Relaxed surfaces of AgPt4Au (P3m1)

Miller indices refer to the conventional cell with roughly a = 2.8 Å, c = 13.9 Å. A slab's termination, or an adsorbate's site, needn't be the most stable one. Unless it was free, the lattice is the bulk crystal's, which may come from another functional.

A (0001) slab (1 Ag, 1 Au and 4 Pt atoms), relaxed in r2SCAN with the first 2 atoms held:
6
Lattice="2.7957 0 0 -1.3979 2.4212 0 0 0 26.0348" pbc="T T F"
Pt 1.398 0.807 11.862
Pt 0 0 14.139
Ag 0 0 7.204
Pt 0 1.614 9.562
Pt 0 1.614 16.423
Au 1.398 0.807 18.845
